Relaxed structures from a DFT study of these cases:
- a Ga vacancy with added 3 H near the interface of amorphous Al2O3 on amorphous InGaZnO4
- a Ga vacancy near the interface of amorphous Al2O3 on amorphous InGaZnO4

They can include metastable forms and reference structures, such as a clean host or a free molecule. Learned potentials proposed many of the starting structures, and made any amorphous part.

A periodic cell (Al52Ga19In20O158Zn20, charge +1), relaxed in r2SCAN:
269
Lattice="11 0 0 0 11 0 0 0 25.6374" pbc="T T T"
Ga 8.303 3.761 0.32
O 7.583 9.509 0.265
O 0.289 9.948 0.264
In 2.578 3.965 0.51
Zn 6.94 0.282 0.663
Zn 3.569 0.548 0.676
O 5.716 7.2 0.719
Ga 5.699 5.307 1.093
O 8.987 5.324 1.119
In 3.574 7.517 1.097
In 9.425 9.115 1.075
O 5.865 3.247 1.187
In 10.958 6.157 1.167
O 1.39 7.743 1.169
O 3.845 5.393 1.355
O 3.117 2.209 1.643
O 9.096 2.663 1.607
Zn 10.997 2.91 1.646
O 3.374 9.83 1.609
O 0.448 0.996 1.764
Zn 1.5 9.675 1.844
O 0.945 4.484 2.178
O 5.859 0.299 2.357
O 9.669 7.551 2.54
O 8.843 10.621 2.488
Ga 5.817 2.126 2.574
O 6.413 5.548 2.879
Zn 8.472 5.824 2.973
Ga 10.417 0.314 3.112
O 4.322 7.705 3.096
Ga 2.867 2.01 3.43
Zn 8.881 2.862 3.506
O 0.444 9.737 3.502
In 4.322 9.886 3.49
O 1.093 6.71 3.721
O 7.173 2.117 3.84
O 4.614 2.688 3.897
Ga 10.784 7.985 3.949
Zn 4.995 4.695 3.951
Ga 1.358 4.868 3.968
In 7.429 10.926 4.128
O 2.96 0.364 4.194
O 9.409 4.53 4.247
O 1.661 3.004 4.344
Zn 2.91 7.112 4.274
In 6.062 7.32 4.283
O 6.083 9.384 4.445
O 10.133 1.466 4.514
O 3.227 5.181 4.574
O 7.966 6.861 4.957
Zn 1.646 10.167 5.031
O 3.003 8.823 5.127
Ga 5.759 2.418 5.476
O 6.185 4.24 5.538
O 8.829 10.076 5.474
Zn 0.144 2.93 5.619
O 10.702 8.114 5.752
O 6.613 0.883 5.926
O 0.874 4.883 5.904
In 8.326 4.963 5.939
O 5.067 6.801 6.102
In 2.819 4.026 6.362
In 9.847 0.511 6.545
In 8.722 8.222 6.52
O 4.196 2.34 6.597
Zn 0.323 6.523 6.709
O 0.892 10.709 6.728
In 3.885 8.258 6.938
O 9.762 2.622 7.026
Zn 2.792 0.884 7.071
O 1.554 2.489 7.129
Zn 5.684 5.322 7.276
O 9.435 6.27 7.338
O 4.16 10.348 7.332
O 1.761 7.669 7.599
O 7.032 8.76 7.619
In 6.387 10.783 7.621
O 7.478 4.368 7.771
Ga 0.828 9.285 7.921
O 3.996 4.511 8.07
O 8.462 0.353 8.16
In 8.117 2.487 8.477
Ga 4.44 2.654 8.535
O 6.103 1.83 8.627
O 10.14 8.981 8.625
In 0.276 2.991 8.717
Zn 8.617 5.454 8.957
O 3.369 1.115 9.106
O 5.909 6.058 9.148
O 4.208 8.251 9.06
O 0.011 0.988 9.225
Ga 3.912 10.152 9.259
In 6.364 8.07 9.438
O 1.97 9.7 9.409
O 9.5 3.78 9.643
Zn 2.157 7.563 9.555
O 5.783 10.296 9.73
Zn 1.654 0.537 10.047
O 1.688 3.774 10.032
Ga 4.528 5.27 10.047
In 9.46 10.905 10.046
O 8.259 6.974 10.127
Ga 9.933 7.814 10.13
O 4.565 3.423 10.327
O 0.413 6.782 10.309
Zn 6.159 1.164 10.496
O 8.106 1.5 10.539
O 3.095 6.359 10.72
Ga 3.005 2.931 11.181
O 9.564 9.199 11.297
In 1.192 5.199 11.518
In 9.101 2.918 11.643
O 2.297 1.335 11.657
O 3.674 9.371 11.734
O 5.32 5.878 11.837
Zn 7.305 6.123 11.796
O 6.134 8.518 11.784
Ga 4.245 7.435 11.855
O 10.495 0.478 12.071
O 5.191 1.256 12.094
O 0 3.248 12.355
O 8.279 4.66 12.419
Zn 5.253 10.31 12.482
O 2.796 4.127 12.562
O 7.09 7.948 12.58
Ga 0.904 1.439 12.809
Ga 10.473 9.77 12.834
O 0.72 8.361 13.203
Ga 2.475 9.182 13.201
Zn 4.447 4.678 13.335
O 0.338 5.527 13.412
O 3.391 7.538 13.452
Ga 6.111 1.774 13.623
O 8.038 2.147 13.551
O 1.533 10.73 13.731
O 6.002 3.658 13.794
O 6.36 10.794 13.941
Al 7.753 4.079 14.019
Al 10.981 3.91 14.115
Al 0.567 6.968 14.348
O 9.612 10.14 14.415
O 0.53 2.133 14.463
In 9.364 1.214 14.944
O 9.357 3.773 14.91
O 7.402 5.601 14.981
O 4.09 5.558 15.17
Al 3.654 7.366 15.236
O 10.1 7.285 15.263
O 3.072 9.315 15.281
O 1.913 6.691 15.417
O 5.531 7.552 15.442
O 5.423 1.612 15.468
Al 1.705 10.492 15.489
Al 6.269 0.074 15.659
O 2.99 3.328 15.801
Al 5.768 5.787 15.821
Al 9.761 9.007 15.77
O 0.657 4.225 15.863
Al 2.396 5.018 15.977
Al 8.588 6.542 15.971
Al 1.337 2.477 16.152
O 7.915 0.378 16.275
O 2.136 0.919 16.337
O 8.189 8.309 16.272
Al 4.569 2.823 16.442
O 0.355 9.679 16.352
O 5.522 9.847 16.647
O 10.471 1.934 16.689
Al 9.737 3.64 16.747
O 5.683 4.207 16.781
Al 6.482 8.287 16.83
Al 3.868 9.379 16.927
O 8.976 5.254 17.156
O 3.762 7.652 17.172
O 8.03 2.928 17.267
O 6.749 6.404 17.367
Al 7.242 4.484 17.617
Al 7.891 1.268 17.817
O 2.38 5.292 17.754
O 2.735 10.177 17.903
O 4.211 2.009 17.957
O 1.515 2.632 18.066
Al 0.921 9.639 18.111
Al 2.597 1.048 18.212
Al 2.682 6.937 18.357
O 10.313 3.619 18.537
O 1.282 7.965 18.509
O 6.426 0.647 18.569
O 6.731 8.599 18.598
Al 10.834 1.85 18.685
Al 1.161 4.344 18.717
O 10.193 9.189 18.722
O 0.83 0.277 18.854
O 9.235 0.905 18.896
O 0.132 5.79 19.093
Al 7.199 6.924 19.113
O 7.498 4.792 19.346
Al 9.422 5.108 19.295
Al 10.666 7.521 19.326
O 8.935 6.903 19.361
Al 5.063 1.621 19.495
Al 6.298 10.106 19.581
Al 9.371 10.349 19.745
O 3.431 6.767 19.942
O 4.672 9.359 19.917
O 3.312 0.961 19.951
O 5.943 6.47 20.295
O 1.95 4.238 20.358
O 0.43 1.981 20.476
O 5.946 2.918 20.458
O 7.839 10.026 20.501
Al 0.914 0.243 20.754
Al 6.167 4.72 20.783
Al 4.844 7.815 20.835
O 5.623 0.472 20.856
O 2.023 9.792 20.884
Al 3.733 10.508 20.934
O 9.722 4.739 21.008
Al 2.945 5.527 21.076
O 0.068 7.545 21.07
O 10.338 10.495 21.167
Al 1.331 3.021 21.509
O 4.382 4.686 21.702
Al 6.574 1.729 21.816
Al 1.655 8.225 21.833
Al 0.008 5.798 21.852
O 6.183 8.533 21.915
O 1.759 6.309 22.131
O 3.542 8.167 22.087
Al 7.537 9.588 22.193
O 8.24 2.382 22.265
O 7.167 4.929 22.323
Al 8.824 4.215 22.44
O 2.722 2.488 22.53
O 0.999 0.518 22.561
O 0.464 4.019 22.648
O 3.885 10.934 22.752
Al 4.152 3.437 22.944
Al 10.58 10.286 22.93
O 6.984 0.124 23.029
O 9.049 9.107 23.035
O 5.615 2.462 23.142
O 9.77 5.969 23.145
Al 2.491 0.872 23.312
O 0.757 8.909 23.316
Al 4.157 7.956 23.695
Al 6.587 5.81 23.755
O 5.01 6.46 23.767
Al 9.267 7.498 23.809
Al 5.353 10.843 23.761
Al 8.686 1.729 23.875
O 9.994 0.563 24.225
O 9.318 3.556 24.213
Al 0.107 3.96 24.339
O 7.589 7.187 24.288
O 5.313 9.176 24.391
O 4.069 3.526 24.712
O 2.816 8.067 24.805
O 2.164 0.552 24.974
Al 5.717 2.683 25.029
Al 1.045 8.428 25.046
O 6.709 4.625 25.114
O 5.199 0.856 25.23
O 7.504 1.979 25.194
O 1.005 5.177 25.22
O 10.277 7.694 25.261
Al 6.554 8.253 25.265
O 0.602 2.605 25.356
Al 0.462 0.775 25.521

A periodic cell (Al52Ga19In20O158Zn20, charge +4, net moment 1 μB), relaxed in r2SCAN:
269
Lattice="11 0 0 0 11 0 0 0 25.6374" pbc="T T T"
Ga 8.324 3.693 0.083
O 7.593 9.426 0.197
O 0.285 9.876 0.271
In 2.631 3.973 0.53
Zn 3.505 0.536 0.717
O 5.793 7.136 0.725
Zn 6.851 0.074 0.823
In 9.428 9.056 1.033
Ga 5.731 5.249 1.112
In 3.639 7.505 1.1
O 5.806 3.186 1.185
O 9.028 5.185 1.167
In 0.034 6.122 1.203
O 1.437 7.702 1.164
O 3.885 5.376 1.395
Zn 0.115 2.869 1.591
O 9.154 2.985 1.614
O 3.355 9.797 1.622
O 0.279 0.957 1.704
O 3.003 2.192 1.671
Zn 1.479 9.611 1.862
O 0.97 4.452 2.21
O 5.774 0.276 2.444
O 8.732 10.602 2.423
O 9.63 7.494 2.511
Ga 5.823 2.121 2.609
O 6.412 5.494 2.918
Zn 8.441 5.825 3.017
Ga 10.319 0.256 3.09
O 4.316 7.679 3.117
Ga 2.833 2.028 3.479
O 0.364 9.704 3.49
In 4.253 9.867 3.535
Zn 8.904 2.872 3.559
O 1.019 6.688 3.697
O 7.22 2.084 3.794
O 4.6 2.696 3.912
Zn 4.929 4.712 3.961
Ga 1.309 4.856 4.015
Ga 10.706 7.953 3.964
In 7.346 10.908 4.143
O 2.888 0.362 4.188
Zn 2.841 7.108 4.234
O 9.416 4.56 4.253
In 6.034 7.312 4.324
O 1.632 3.005 4.426
O 10.114 1.464 4.466
O 6.003 9.372 4.53
O 3.179 5.192 4.617
O 7.941 6.867 4.995
Zn 1.565 10.188 5.029
O 2.911 8.82 5.099
O 8.783 10.065 5.432
Ga 5.627 2.42 5.548
O 6.136 4.232 5.588
Zn 0.134 2.941 5.704
O 10.62 8.095 5.766
O 6.525 0.903 5.915
O 0.82 4.921 5.943
In 8.376 4.982 5.965
O 5.034 6.793 6.142
In 9.751 0.558 6.459
In 2.751 4.089 6.45
O 4.072 2.359 6.625
In 8.656 8.254 6.576
O 0.81 10.766 6.73
Zn 0.271 6.55 6.773
In 3.834 8.29 6.897
O 9.668 2.66 7.001
Zn 2.661 0.923 7.117
O 1.46 2.568 7.255
Zn 5.648 5.343 7.311
O 4.077 10.387 7.309
O 9.375 6.28 7.42
O 1.712 7.702 7.591
In 6.275 10.803 7.619
O 7.421 4.417 7.74
O 6.98 8.797 7.688
Ga 0.789 9.312 7.905
O 8.377 0.399 8.073
O 3.99 4.513 8.13
In 8.035 2.506 8.492
O 6.029 1.873 8.634
Ga 4.348 2.655 8.582
O 10.07 9.044 8.573
In 0.155 3.075 8.824
Zn 8.435 5.501 9.049
O 4.152 8.272 8.996
O 3.272 1.138 9.119
O 5.948 6.016 9.187
Ga 3.832 10.18 9.236
O 1.915 9.751 9.379
O 10.896 1.123 9.501
Zn 2.244 7.603 9.548
In 6.29 8.102 9.516
O 9.315 3.787 9.657
O 5.666 10.361 9.739
In 9.318 10.894 9.894
Zn 1.588 0.53 10.1
O 1.558 3.907 10.118
Ga 9.961 7.895 10.113
Ga 4.602 5.217 10.172
O 8.3 7.079 10.158
O 0.483 6.939 10.303
O 4.475 3.351 10.41
Zn 6.058 1.176 10.522
O 8.011 1.44 10.543
O 3.184 6.375 10.725
Ga 2.82 3.014 11.203
O 9.808 9.41 11.233
In 1.2 5.442 11.588
O 6.042 8.192 11.623
O 2.136 1.413 11.688
In 9.025 2.769 11.753
O 3.586 9.339 11.793
O 5.391 5.769 11.944
Ga 4.294 7.46 11.909
Zn 7.373 6.5 12.017
O 5.34 0.997 12.275
O 10.671 3.882 12.3
O 8.131 4.668 12.37
Zn 5.345 10.022 12.388
O 2.826 4.265 12.555
O 10.145 1.133 12.754
O 8.874 7.559 12.839
Ga 10.032 9.067 13.029
Ga 0.967 1.229 13.076
O 0.737 8.333 13.318
Ga 2.478 9.161 13.303
Zn 4.347 4.955 13.454
O 3.404 7.35 13.486
Ga 5.94 2.027 13.637
O 0.648 5.648 13.597
O 7.806 2.247 13.664
O 5.88 3.847 13.886
O 1.59 10.746 13.902
Al 7.734 4.147 14.049
Al 0.033 4.092 14.143
O 6.245 10.266 14.069
O 1.005 2.601 14.249
O 9.512 9.995 14.497
Al 0.712 7.059 14.566
In 9.298 1.122 14.777
O 9.389 3.862 14.843
O 7.428 5.658 15.009
O 3.168 9.253 15.1
O 5.34 1.524 15.346
O 4.103 5.655 15.336
Al 3.739 7.534 15.349
O 10.172 7.295 15.385
O 5.614 7.594 15.498
O 1.995 6.825 15.696
Al 1.969 10.424 15.661
Al 6.166 10.997 15.719
O 3.041 3.438 15.86
Al 5.802 5.814 15.883
Al 9.808 9.009 15.943
O 0.632 4.319 15.978
Al 8.649 6.543 15.996
Al 1.4 2.558 16.052
Al 2.408 5.097 16.078
O 7.829 0.399 16.214
O 2.21 1.016 16.282
O 0.437 9.672 16.336
O 10.539 1.954 16.447
Al 4.603 2.833 16.39
O 8.234 8.275 16.393
Al 9.824 3.666 16.669
O 5.771 4.152 16.741
Al 6.536 8.268 16.91
O 5.537 9.829 16.851
O 9.006 5.248 17.172
O 8.119 2.912 17.265
O 6.734 6.366 17.439
O 3.88 7.692 17.356
Al 7.307 4.451 17.606
O 2.689 10.158 17.675
Al 7.918 1.248 17.777
O 4.302 1.949 17.871
O 2.312 5.273 17.867
Al 4.174 9.33 17.857
Al 2.633 1.072 18.107
O 1.54 2.602 18.057
Al 0.918 9.58 18.054
Al 2.675 6.909 18.351
O 10.401 3.649 18.51
O 1.232 7.883 18.476
Al 10.912 1.832 18.639
O 10.14 9.138 18.589
O 6.52 0.609 18.67
O 6.777 8.534 18.718
O 0.863 0.209 18.827
O 9.335 0.903 18.776
Al 1.185 4.272 18.816
Al 7.229 6.83 19.163
Al 10.642 7.504 19.325
Al 5.113 1.568 19.417
O 7.49 4.739 19.36
Al 9.399 4.982 19.416
O 8.974 6.8 19.429
O 4.575 9.397 19.645
O 0.166 5.732 19.673
Al 9.476 10.374 19.658
Al 6.409 10.005 19.777
O 3.373 0.939 19.851
O 3.486 6.753 19.911
O 0.49 1.936 20.439
O 5.916 2.865 20.45
O 2.067 4.125 20.386
O 5.978 6.424 20.373
O 8.004 10.219 20.546
Al 1.014 0.214 20.705
Al 4.847 7.792 20.725
Al 6.13 4.671 20.793
O 5.588 0.396 20.905
O 2.174 9.837 20.902
Al 3.829 10.573 20.943
Al 2.96 5.518 21.049
O 0.146 8.031 20.971
O 9.638 4.352 21.056
O 10.491 10.354 21.074
Al 1.432 2.901 21.517
O 6.191 8.805 21.475
O 4.374 4.652 21.728
Al 0.052 5.487 21.657
Al 6.491 1.728 21.765
Al 1.76 8.285 21.837
O 1.656 6.399 21.899
O 3.633 8.124 22.052
Al 7.62 9.55 22.133
O 8.173 2.137 22.32
O 7.139 4.752 22.324
Al 8.702 3.88 22.423
O 1.001 0.52 22.536
O 2.801 2.371 22.529
O 0.63 3.984 22.625
O 9.965 6.154 22.83
O 3.91 10.875 22.797
Al 10.647 10.223 22.874
Al 4.167 3.387 22.961
O 9.104 9.069 22.968
O 5.607 2.355 23.17
O 7.052 10.98 23.172
Al 2.494 0.794 23.339
O 0.854 8.922 23.333
Al 6.64 5.713 23.728
O 5.092 6.407 23.74
Al 9.37 7.459 23.712
Al 4.18 7.85 23.679
Al 8.368 1.142 23.816
Al 5.351 10.748 23.82
O 9.331 3.81 24.127
O 9.936 0.392 24.179
O 7.671 7.103 24.189
Al 0.124 3.935 24.288
O 5.374 9.054 24.308
O 4.082 3.464 24.726
O 2.853 7.974 24.792
O 2.124 0.504 24.994
Al 1.078 8.369 25.044
Al 5.699 2.582 25.068
O 6.723 4.575 25.125
O 7.542 1.916 25.2
O 1.038 5.096 25.244
O 10.307 7.603 25.239
Al 6.606 8.128 25.194
O 5.213 0.753 25.296
O 0.466 2.52 25.277
Al 0.388 0.706 25.476

A periodic cell (Al52Ga19In20O158Zn20, charge +3), relaxed in r2SCAN:
269
Lattice="11 0 0 0 11 0 0 0 25.6374" pbc="T T T"
Ga 8.347 3.729 0.141
O 7.605 9.448 0.23
O 0.279 9.895 0.285
In 2.612 3.97 0.533
Zn 6.816 0.117 0.749
Zn 3.533 0.525 0.707
O 5.771 7.142 0.689
Ga 5.722 5.251 1.117
O 9.004 5.285 1.063
In 10.99 6.119 1.129
In 3.616 7.507 1.098
O 1.416 7.696 1.147
In 9.433 9.066 1.105
O 5.832 3.203 1.197
O 3.871 5.392 1.37
O 3.035 2.195 1.639
O 9.083 2.798 1.591
Zn 0.017 2.872 1.598
O 3.379 9.758 1.586
O 0.359 0.96 1.72
Zn 1.506 9.617 1.854
O 0.923 4.451 2.193
O 5.696 0.299 2.304
O 9.699 7.475 2.534
Ga 5.845 2.094 2.599
O 8.832 10.523 2.592
O 6.438 5.527 2.907
Zn 8.477 5.769 2.909
Ga 10.425 0.276 3.135
O 4.395 7.698 3.115
Ga 2.894 2 3.444
Zn 8.883 2.821 3.514
O 0.452 9.691 3.512
In 4.394 9.892 3.462
O 1.157 6.694 3.729
O 7.191 2.005 3.854
O 4.638 2.675 3.906
Zn 5.022 4.69 4.022
Ga 1.339 4.834 3.983
Ga 10.805 7.921 3.959
O 2.966 0.318 4.123
O 9.339 4.535 4.201
Zn 2.975 7.09 4.297
In 6.149 7.35 4.298
O 10.099 1.501 4.439
O 1.693 2.969 4.395
O 6.175 9.422 4.434
In 7.604 10.928 4.383
O 3.223 5.162 4.569
O 8.021 6.924 5.043
Zn 1.687 10.132 5.006
O 3.079 8.806 5.139
Ga 5.73 2.353 5.524
Zn 0.117 2.742 5.646
O 6.198 4.173 5.579
O 10.74 8.054 5.761
O 8.956 10.149 5.795
O 0.804 4.815 5.879
In 8.338 4.998 5.927
O 6.662 0.894 6.069
O 5.137 6.758 6.092
In 2.756 3.96 6.332
O 4.12 2.248 6.555
Zn 0.354 6.467 6.718
In 8.78 8.225 6.68
O 1.046 10.659 6.765
In 4.036 8.263 6.936
In 9.973 0.37 7.128
Zn 2.768 0.833 7.107
O 9.728 2.509 7.11
O 1.48 2.456 7.184
Zn 5.657 5.3 7.344
O 9.474 6.222 7.379
O 4.22 10.334 7.408
O 1.891 7.543 7.573
O 6.997 8.745 7.734
O 7.485 4.43 7.755
In 6.394 10.789 7.786
Ga 0.977 9.146 7.854
O 3.971 4.462 7.973
O 10.232 8.928 8.404
O 8.367 0.343 8.513
In 8.04 2.53 8.527
Ga 4.35 2.675 8.493
O 6.026 1.886 8.623
In 0.212 3.053 8.772
Zn 8.519 5.524 9.019
O 3.302 1.144 9.109
O 4.25 8.221 9.065
O 10.874 0.977 9.248
O 5.971 5.969 9.262
Ga 3.9 10.133 9.327
O 2.01 9.666 9.382
Zn 2.357 7.473 9.537
O 9.416 3.828 9.644
In 6.412 8.038 9.6
O 5.68 10.39 9.919
Zn 1.579 0.48 9.952
O 1.635 3.893 10.015
Ga 10.046 7.955 10.018
O 8.402 7.103 10.099
O 0.561 6.945 10.302
O 4.514 3.362 10.351
Ga 4.739 5.211 10.372
In 9.319 0.243 10.495
Zn 5.928 1.397 10.538
O 7.859 1.777 10.675
O 3.275 6.362 10.805
Ga 2.853 2.948 11.132
O 9.807 9.38 11.217
O 2.027 1.39 11.558
In 1.205 5.357 11.574
In 9.016 3.119 11.727
O 6.114 8.204 11.73
O 3.647 9.346 11.83
Ga 4.337 7.483 12.007
O 5.417 5.797 12.121
O 5.074 1.187 12.192
O 10.808 3.839 12.285
Zn 7.281 6.605 12.286
O 10.073 1.083 12.38
Zn 5.362 10.191 12.361
O 2.826 4.169 12.495
O 7.956 4.774 12.453
Ga 0.856 1.222 12.932
Ga 9.876 8.864 12.998
O 8.755 7.416 13.156
O 0.682 8.319 13.296
Ga 2.417 9.175 13.266
Zn 4.319 4.719 13.506
O 3.324 7.396 13.511
O 0.758 5.602 13.633
Ga 6 1.753 13.687
O 7.867 2.257 13.692
O 1.55 10.777 13.818
O 6.36 10.731 13.919
O 5.83 3.643 13.95
Al 7.623 4.105 14.089
Al 10.991 4.07 14.092
O 0.678 2.403 14.299
O 9.533 10.001 14.425
Al 0.71 7.054 14.538
In 9.283 1.09 14.754
O 9.343 3.983 14.829
O 7.288 5.608 15.043
O 3.092 9.279 15.096
O 4.021 5.626 15.308
O 10.207 7.3 15.414
Al 3.676 7.552 15.354
O 5.327 1.514 15.477
O 5.536 7.573 15.485
Al 1.876 10.457 15.584
O 1.955 6.838 15.721
Al 6.187 10.972 15.662
O 2.968 3.402 15.808
Al 8.637 6.521 15.828
O 0.597 4.29 15.943
Al 5.696 5.816 15.924
Al 9.765 9.014 15.899
Al 1.299 2.535 16.047
Al 2.342 5.077 16.05
O 7.852 0.359 16.229
O 2.129 1.009 16.283
O 8.186 8.238 16.296
O 0.382 9.71 16.319
Al 4.547 2.825 16.396
O 10.45 1.977 16.526
Al 9.75 3.715 16.648
O 5.665 4.176 16.8
O 5.517 9.808 16.791
Al 6.508 8.248 16.878
O 8.929 5.3 17.124
O 8.044 2.949 17.232
O 3.824 7.712 17.338
O 6.618 6.387 17.473
Al 7.247 4.5 17.589
O 2.658 10.18 17.71
Al 7.862 1.277 17.751
O 2.259 5.276 17.846
Al 4.15 9.354 17.817
O 4.199 1.986 17.906
O 1.48 2.618 18.047
Al 0.881 9.598 18.033
Al 2.566 1.077 18.11
Al 2.62 6.919 18.327
O 10.342 3.703 18.498
O 1.184 7.898 18.465
O 6.455 0.635 18.642
Al 10.832 1.86 18.582
O 10.101 9.164 18.582
O 6.777 8.572 18.687
O 0.801 0.235 18.799
O 9.261 0.949 18.789
Al 1.14 4.282 18.811
Al 7.197 6.865 19.15
Al 5.054 1.593 19.416
O 7.464 4.758 19.353
Al 9.354 5.012 19.43
O 8.941 6.821 19.435
Al 10.607 7.54 19.351
O 4.554 9.412 19.616
Al 9.442 10.409 19.636
O 0.139 5.748 19.688
Al 6.38 10.035 19.743
O 3.287 0.954 19.883
O 3.447 6.764 19.887
O 0.445 1.967 20.409
O 5.888 2.884 20.434
O 2.045 4.128 20.371
O 5.949 6.45 20.366
O 7.972 10.248 20.527
Al 1.013 0.246 20.664
Al 4.814 7.812 20.706
Al 6.111 4.694 20.781
O 5.544 0.418 20.883
O 2.133 9.836 20.874
Al 3.791 10.568 20.928
Al 2.944 5.521 21.026
O 0.097 8.055 20.986
O 9.596 4.393 21.075
O 10.47 10.408 21.055
Al 1.407 2.906 21.509
O 6.16 8.829 21.453
Al 0.035 5.517 21.639
Al 6.462 1.743 21.746
O 4.356 4.671 21.711
Al 1.709 8.296 21.816
O 1.654 6.397 21.902
O 3.606 8.149 22.035
Al 7.592 9.569 22.109
O 8.152 2.139 22.299
O 7.117 4.773 22.318
Al 8.662 3.872 22.423
O 0.999 0.566 22.497
O 2.782 2.408 22.536
O 0.599 4 22.605
O 9.989 6.242 22.816
O 3.881 10.882 22.773
O 9.08 9.11 22.946
Al 10.636 10.259 22.859
Al 4.153 3.419 22.962
O 5.594 2.393 23.145
O 7.027 10.997 23.143
Al 2.483 0.82 23.328
O 0.84 8.966 23.327
Al 6.624 5.728 23.734
O 5.069 6.418 23.711
Al 9.345 7.517 23.716
Al 4.163 7.87 23.664
Al 8.353 1.15 23.802
Al 5.327 10.764 23.786
O 9.313 3.842 24.116
O 9.931 0.413 24.159
O 7.649 7.134 24.171
Al 0.109 3.928 24.275
O 5.373 9.072 24.294
O 4.081 3.497 24.725
O 2.837 7.995 24.776
O 2.122 0.514 24.982
Al 1.064 8.4 25.039
Al 5.71 2.626 25.055
O 6.708 4.571 25.112
O 5.185 0.789 25.231
O 7.518 1.92 25.169
O 1.038 5.093 25.21
O 10.289 7.657 25.227
Al 6.608 8.164 25.201
O 0.445 2.526 25.28
Al 0.399 0.717 25.496
